Computed properties of Sc2PC (R-3m)

This crystal was modelled from Sc2PO (R-3m; itself a constructed crystal) by replacing O by C.

r2SCAN: meta-GGA DFT (our DFT code), gave the structure
HSE06: hybrid DFT (our DFT code), relaxed for itself

Computing times, on virtual CPUs of a shared AMD EPYC server
Method | k-points | One run
r2SCAN (our DFT code) | 11×11×11 | 41 s on 1 CPU
SCAN (VASP) | 11×11×11 | not given
HSE06 (our DFT code) | 9×9×9 | 29 s on 4 CPUs
One run is the wall time to compute the 4-atom cell from scratch, at fixed geometry with those k-points, plus any analysis of its bands, orbitals and charges, which differs between methods.

The formation energy's elemental references include diamond-cubic C and orthorhombic P. The plasma energy is the unscreened one, from the bands' slopes on the Fermi surface, which was sampled on a fine grid of its own, and not on the k-mesh. It is not the plasmon's energy, which is shifted by transitions between bands. Among metals that have been measured, Drude fits to optical data mostly come within 10% of such values for simple and noble metals. They are up to about 40% lower for transition metals and their compounds, and lower still for strongly correlated ones. The mean over directions is a root mean square, and can be far from the value in any one direction: here the values in the basal plane and along c differ by a factor of up to 3.5. The product ρλ of resistivity and mean free path follows from the Fermi surface alone, which was sampled on a fine grid of its own, and not on the k-mesh. It assumes one mean free path λ for all electrons, and gives neither ρ nor λ by itself. The smaller it is, the less resistivity a thin film's or wire's surfaces add. As a guide to real films it is rough: among metals that have been measured, fits to resistivity against thickness match it for some, and are larger for most, at times tenfold. The mean over directions is a harmonic one, and can be far from the value in any one direction: here the values in the basal plane and along c differ by a factor of up to 7.7. HSE06 tends to make a metal's bands too wide and its moments too large, so a GGA is often nearer to measurement.

The crystal is trigonal (R-3m). Its primitive cell in fractional coordinates:
a, b, c = 3.369, 3.369, 6.62 Å; α, β, γ = 104.74°, 104.74°, 60°
C 0.5 0.5 0.5
P 0 0 0
Sc 0.2326 0.2326 0.6977
Sc 0.7674 0.7674 0.3023

At 0 K, PBEsol in our DFT code finds an imaginary vibration in a supercell of 500 atoms, which may only come from too few k-points, though PBEsol in the program VASP finds no imaginary vibration at the zone centre.

Formation energy (eV/atom): r2SCAN gives −1.006, HSE06 gives −0.949
Volume per atom (Å³): r2SCAN gives 15.55, HSE06 gives 15.45
Drude plasma energy (mean over directions), in eV: r2SCAN gives 4.85
Resistivity times mean free path, ρλ (mean over directions), in 10⁻¹⁶ Ω m²: r2SCAN gives 15.3

It has no band gap in r2SCAN, and the states at the Fermi level are mainly P p and Sc d. It has none in HSE06 either.